Relaxed structures from a DFT study of Zr on Si's site in SiO2 (P3221)

They can include metastable forms and reference structures, such as a clean host or a free molecule. Learned potentials proposed many of the starting structures, and made any amorphous part.

A periodic cell (O96Si47Zr), relaxed in HSE06:
144
Lattice="-12.4556 4.3147 0 -2.4911 -12.9442 0 7.4733 4.3147 10.9336" pbc="T T T"
Si -13.651 -6.38 0.013
Si -6.125 -2.067 0.04
Si -1.167 -2.008 0.007
Si -11.171 -2.027 0.072
O -2.236 -6.386 0.49
O -12.164 2.667 0.591
O -4.732 -10.43 0.654
O -12.236 -6.093 0.728
O -7.263 -6.116 0.7
O -7.155 2.548 0.663
O -9.737 -1.771 0.755
O -4.702 -1.797 0.759
O -2.266 -11.168 1.126
O -9.749 -6.864 1.106
O -4.767 -6.872 1.065
O -7.223 -2.502 1.139
O -4.708 1.774 1.082
O -9.655 1.941 1.075
O -12.219 -2.527 1.199
O -2.163 -2.473 1.201
Si -1.292 -6.797 1.727
Si -11.114 2.145 1.705
Si -3.71 -10.93 1.799
Si -11.159 -6.575 1.827
Si -6.169 -6.568 1.798
Si -8.648 -2.242 1.846
Si -6.123 2.058 1.803
Si -3.618 -2.241 1.875
O -11.631 0.74 2.268
O -1.723 -8.204 2.387
O -11.662 -7.929 2.534
O -6.644 -7.912 2.542
O -4.058 -3.646 2.528
O -1.728 0.641 2.47
O -6.641 0.708 2.515
O -9.128 -3.606 2.555
O -1.442 -5.687 2.873
O -10.982 -5.429 2.944
O -5.982 -5.395 2.889
O 1.421 -1.105 2.919
O -5.984 3.205 2.929
O -3.637 -9.835 2.983
O -8.517 -1.079 2.952
O -3.539 -1.117 3.034
Si -2.642 -8.735 3.61
Si -7.589 -8.605 3.647
Si -5.02 -4.334 3.624
Zr -0.322 -4.314 3.633
Si -7.563 0.013 3.646
Si -10.1 4.303 3.642
Si -10.06 -4.322 3.659
Si -2.653 0.075 3.667
O -3.522 -7.57 4.293
O -8.565 -7.513 4.318
O -5.932 -3.206 4.321
O -3.616 1.223 4.264
O -11.036 -3.256 4.368
O -1.386 -2.927 4.439
O -8.492 1.109 4.37
O 1.397 1.057 4.368
O -4.115 -5.058 4.746
O -9.152 3.616 4.749
O -1.706 -9.375 4.755
O -9.112 -4.998 4.778
O -6.639 -0.708 4.753
O -4.187 3.701 4.817
O -1.735 -0.416 4.907
O 0.844 -5.076 4.969
Si -3.634 -6.433 5.433
Si -6.106 -2.061 5.44
Si -8.656 -6.382 5.466
Si 1.267 2.216 5.48
Si -8.668 2.265 5.478
Si -3.711 2.304 5.463
Si 1.35 -6.475 5.555
Si -1.272 -1.808 5.58
O -2.185 -6.19 6.116
O -4.698 -1.718 6.146
O 0.241 -1.71 6.133
O -7.22 -6.178 6.167
O -9.637 -1.956 6.168
O -7.269 2.549 6.219
O -2.287 2.523 6.186
O 2.697 2.486 6.168
O -4.707 -6.872 6.562
O -7.133 -2.607 6.56
O 2.693 -2.516 6.567
O -4.777 1.801 6.566
O 0.198 1.769 6.604
O -7.247 6.111 6.573
O 0.298 -6.968 6.679
O -2.211 -2.246 6.812
Si -6.128 -6.594 7.281
Si -1.156 -6.636 7.29
Si -8.557 -2.381 7.274
Si 1.273 -2.226 7.267
Si -1.228 2.04 7.305
Si -6.179 2.078 7.311
Si 3.783 2.051 7.276
Si -3.718 -2.136 7.355
O -1.687 -7.979 7.992
O -9.047 -3.731 8.001
O 0.756 -3.586 7.955
O -4.183 -3.549 7.957
O -6.659 0.717 8.026
O -1.746 0.684 8.009
O 3.313 0.691 7.997
O -4.112 5.02 8.057
O 4.013 -5.521 8.361
O -5.987 -5.401 8.359
O -1.055 -5.438 8.37
O 1.415 -1.082 8.397
O -6.01 3.242 8.414
O -1.063 3.179 8.44
O 3.908 3.221 8.377
O -3.722 -1.015 8.513
Si 2.368 -8.636 9.084
Si -5.067 -4.294 9.079
Si -0.14 -4.314 9.08
Si -7.602 -0.05 9.086
Si 2.39 -0.019 9.11
Si -5.088 4.338 9.149
Si -0.103 4.275 9.128
Si -2.671 0.026 9.158
O 1.447 -7.48 9.724
O 3.775 -3.343 9.714
O -6.012 -3.235 9.844
O -1.082 -3.229 9.808
O -6.038 5.448 9.837
O -1.013 5.396 9.836
O 1.494 1.069 9.884
O -3.556 1.153 9.877
O -4.05 -4.984 10.121
O 0.81 -4.994 10.196
O 3.344 -0.773 10.167
O -6.678 -0.706 10.237
O -1.715 -0.71 10.229
O 0.862 3.591 10.227
O -4.201 3.645 10.304
O 5.71 3.633 10.267
Si 3.748 -2.18 10.83
Si 1.314 -6.362 10.882
Si -1.213 -2.074 10.925
Si -1.102 6.619 10.881

A periodic cell (O96Si47Zr), relaxed in DD-r2SCAN (41.7% exact exchange):
144
Lattice="-12.2604 4.2471 0 -2.4521 -12.7414 0 7.3562 4.2471 10.7833" pbc="T T T"
Si -8.537 -6.261 0
Si -13.426 -6.249 0.014
Si -6.017 -1.998 0.04
Si -1.135 -1.952 0.015
Si -10.988 -1.967 0.073
O -2.162 -6.269 0.457
O -4.612 -10.263 0.619
O -6.995 2.513 0.623
O -11.929 2.623 0.561
O -11.998 -5.987 0.683
O -7.098 -6.014 0.655
O -4.585 -1.754 0.716
O -9.543 -1.738 0.71
O -2.185 -10.996 1.145
O -4.642 -6.767 1.097
O -9.548 -6.74 1.143
O -4.589 1.751 1.118
O -9.454 1.903 1.101
O -11.994 -2.477 1.217
O -7.066 -2.464 1.157
O -2.088 -2.429 1.224
Si -1.262 -6.704 1.704
Si -10.92 2.083 1.686
Si -3.634 -10.776 1.778
Si -10.976 -6.483 1.81
Si -6.059 -6.484 1.78
Si -8.502 -2.23 1.82
Si -6.017 2.009 1.788
Si -3.551 -2.211 1.856
O -11.454 0.682 2.203
O -1.713 -8.107 2.328
O -1.713 0.599 2.416
O -11.507 -7.839 2.462
O -6.566 -7.827 2.474
O -9.01 -3.594 2.479
O -4.019 -3.608 2.47
O -6.561 0.66 2.454
O -1.45 -5.631 2.862
O -5.913 -5.344 2.893
O 1.379 -1.133 2.917
O -5.928 3.125 2.933
O -3.594 -9.711 2.975
O -10.851 -5.372 2.952
O -8.406 -1.107 2.953
O -3.511 -1.112 3.024
Si -2.62 -8.592 3.563
Si -7.502 -8.464 3.603
Si -4.967 -4.258 3.583
Si -9.936 -4.244 3.611
Zr -0.345 -4.24 3.59
Si -7.475 0.013 3.602
Si -2.633 0.085 3.623
Si -9.97 4.238 3.593
O -3.494 -7.418 4.205
O -8.453 -7.345 4.231
O -5.87 -3.119 4.242
O -3.577 1.247 4.183
O -10.882 -3.137 4.269
O -8.395 1.129 4.274
O 1.346 1.082 4.274
O -1.398 -2.832 4.353
O -1.691 -9.181 4.725
O -4.063 -4.936 4.716
O -6.56 -0.653 4.734
O -9.03 3.605 4.723
O -9.004 -4.87 4.756
O -4.15 3.685 4.789
O -1.726 -0.363 4.874
O 0.821 -4.934 4.955
Si -3.563 -6.31 5.36
Si -8.509 -6.248 5.397
Si -6 -2.002 5.377
Si 1.261 2.207 5.407
Si -8.524 2.254 5.404
Si -3.64 2.298 5.395
Si 1.348 -6.333 5.482
Si -1.242 -1.751 5.507
O -7.062 -6.055 6.048
O -2.104 -6.089 6
O -4.579 -1.684 6.034
O 0.274 -1.679 6.019
O -9.437 -1.913 6.052
O 2.701 2.449 6.052
O -7.107 2.509 6.091
O -2.207 2.506 6.073
O -4.591 -6.763 6.506
O -6.975 -2.557 6.524
O 2.693 -2.469 6.519
O -4.653 1.775 6.52
O -7.084 6.018 6.528
O 0.342 -6.854 6.618
O 0.237 1.747 6.551
O -2.136 -2.209 6.75
Si -1.12 -6.55 7.19
Si -6.021 -6.503 7.181
Si -8.413 -2.361 7.186
Si 1.259 -2.207 7.172
Si -6.072 2.024 7.211
Si -1.199 1.999 7.21
Si 3.737 1.996 7.183
Si -3.644 -2.122 7.256
O -1.671 -7.895 7.845
O 0.722 -3.562 7.823
O -4.128 -3.531 7.814
O 3.243 0.633 7.849
O -8.938 -3.709 7.861
O -1.744 0.649 7.87
O -6.581 0.663 7.874
O -4.084 4.907 7.902
O 3.914 -5.472 8.302
O -5.91 -5.352 8.288
O -1.062 -5.389 8.293
O 1.359 -1.095 8.321
O 3.82 3.126 8.313
O -5.951 3.155 8.337
O -3.681 -1.036 8.428
O -1.069 3.103 8.365
Si 2.303 -8.502 8.97
Si -5.01 -4.217 8.958
Si -0.165 -4.245 8.965
Si -7.513 -0.044 8.967
Si -2.655 0.032 9.036
Si 2.322 -0.011 8.987
Si -0.124 4.222 9.004
Si -5.04 4.273 9.021
O 1.397 -7.334 9.574
O 3.695 -3.239 9.553
O -5.946 -3.13 9.665
O -1.096 -3.145 9.655
O 1.446 1.115 9.701
O -3.534 1.172 9.713
O -5.97 5.401 9.676
O -1.019 5.375 9.651
O -4.013 -4.845 10.039
O 0.778 -4.88 10.096
O -1.705 -0.654 10.126
O 3.258 -0.711 10.078
O -6.598 -0.645 10.137
O 0.821 3.595 10.135
O -4.151 3.632 10.187
O 5.61 3.62 10.167
Si 1.305 -6.242 10.743
Si 3.701 -2.115 10.691
Si -1.07 6.549 10.736

A periodic cell (O96Si47Zr), relaxed in r2SCAN:
144
Lattice="-12.2978 4.2601 0 -2.4596 -12.7802 0 7.3787 4.2601 10.8319" pbc="T T T"
Si -13.462 -6.258 0.01
Si -8.555 -6.269 0.003
Si -6.035 -1.99 0.035
Si -1.133 -1.956 0.017
Si -11.017 -1.966 0.067
O -2.144 -6.26 0.443
O -11.941 2.627 0.548
O -4.599 -10.286 0.606
O -7.09 -6.024 0.638
O -6.986 2.53 0.6
O -12.009 -5.993 0.658
O -9.547 -1.736 0.686
O -4.576 -1.748 0.691
O -4.625 -6.796 1.133
O -9.451 1.897 1.132
O -2.163 -11.044 1.17
O -9.55 -6.763 1.176
O -12.009 -2.487 1.241
O -7.063 -2.489 1.18
O -2.075 -2.455 1.247
O -4.576 1.747 1.152
Si -1.261 -6.723 1.711
Si -10.942 2.071 1.698
Si -3.634 -10.82 1.789
Si -11.007 -6.51 1.817
Si -6.071 -6.517 1.792
Si -8.523 -2.252 1.824
Si -6.033 2.005 1.797
Si -3.562 -2.227 1.861
O -11.474 0.645 2.196
O -1.721 -8.148 2.32
O -11.55 -7.89 2.445
O -6.589 0.633 2.442
O -1.715 0.574 2.413
O -6.591 -7.887 2.461
O -9.047 -3.639 2.46
O -4.052 -3.641 2.46
O -1.471 -5.657 2.894
O -5.959 -5.384 2.938
O -3.616 -9.757 3.009
O -10.919 -5.403 2.989
O 1.362 -1.16 2.952
O -8.452 -1.137 2.988
O -5.978 3.117 2.97
O -3.545 -1.127 3.05
Si -2.634 -8.614 3.58
Si -7.539 -8.493 3.619
Si -9.984 -4.255 3.625
Si -5.002 -4.271 3.605
Zr -0.345 -4.254 3.608
Si -7.512 0.009 3.618
Si -2.648 0.082 3.639
Si -10.012 4.25 3.607
O -3.528 -7.426 4.206
O -8.496 -7.347 4.227
O -5.923 -3.116 4.249
O -3.604 1.263 4.186
O -10.936 -3.118 4.262
O -8.452 1.144 4.267
O 1.328 1.102 4.271
O -1.423 -2.831 4.351
O -1.69 -9.176 4.764
O -9.045 -4.857 4.797
O -4.079 -4.922 4.761
O -6.586 -0.626 4.78
O -9.059 3.644 4.762
O -4.172 3.717 4.83
O -1.732 -0.346 4.911
O 0.834 -4.912 5.005
Si -8.529 -6.254 5.419
Si -3.569 -6.319 5.384
Si -6.016 -1.997 5.408
Si 1.274 2.226 5.43
Si -8.545 2.269 5.423
Si -3.644 2.312 5.421
Si 1.363 -6.337 5.506
Si -1.239 -1.756 5.528
O -2.086 -6.097 6.007
O -4.563 -1.684 6.039
O 0.3 -1.684 6.021
O -7.057 -6.051 6.05
O -9.434 -1.912 6.055
O -7.097 2.521 6.084
O -2.187 2.531 6.08
O 2.74 2.466 6.057
O -4.581 -6.793 6.557
O -6.967 -2.561 6.592
O 2.729 -2.484 6.572
O 0.265 1.749 6.601
O -4.638 1.765 6.575
O -7.074 6.024 6.581
O 0.37 -6.882 6.664
O -2.114 -2.239 6.795
Si -1.115 -6.579 7.222
Si -6.037 -6.531 7.211
Si -8.436 -2.373 7.227
Si 1.27 -2.224 7.205
Si -6.087 2.015 7.238
Si -1.195 2.003 7.243
Si 3.759 1.99 7.216
Si -3.644 -2.147 7.284
O -4.141 -3.577 7.824
O 0.727 -3.599 7.843
O -1.674 -7.947 7.859
O -8.969 -3.746 7.882
O -6.613 0.632 7.88
O -1.752 0.631 7.886
O 3.253 0.603 7.861
O -4.111 4.893 7.904
O 3.886 -5.499 8.369
O -5.949 -5.39 8.354
O -1.083 -5.421 8.352
O 1.336 -1.111 8.377
O -6 3.143 8.393
O -1.094 3.103 8.425
O 3.815 3.114 8.376
O -3.702 -1.063 8.48
Si 2.303 -8.532 9.017
Si -0.173 -4.259 9.01
Si -5.037 -4.23 8.998
Si -7.554 -0.041 9.008
Si 2.314 -0.006 9.025
Si -0.137 4.243 9.044
Si -2.672 0.03 9.075
Si -5.071 4.282 9.054
O 1.381 -7.347 9.606
O 3.689 -3.219 9.581
O -5.99 -3.119 9.678
O -1.121 -3.141 9.683
O -3.573 1.184 9.734
O 1.424 1.15 9.706
O -6.013 5.429 9.696
O -1.046 5.421 9.662
O -4.033 -4.823 10.116
O 0.78 -4.871 10.166
O 3.252 -0.677 10.155
O -6.627 -0.619 10.201
O -1.708 -0.628 10.193
O 0.811 3.644 10.21
O -4.164 3.667 10.241
O 5.63 3.656 10.239
Si 3.717 -2.1 10.746
Si 1.317 -6.255 10.798
Si -1.067 6.583 10.784
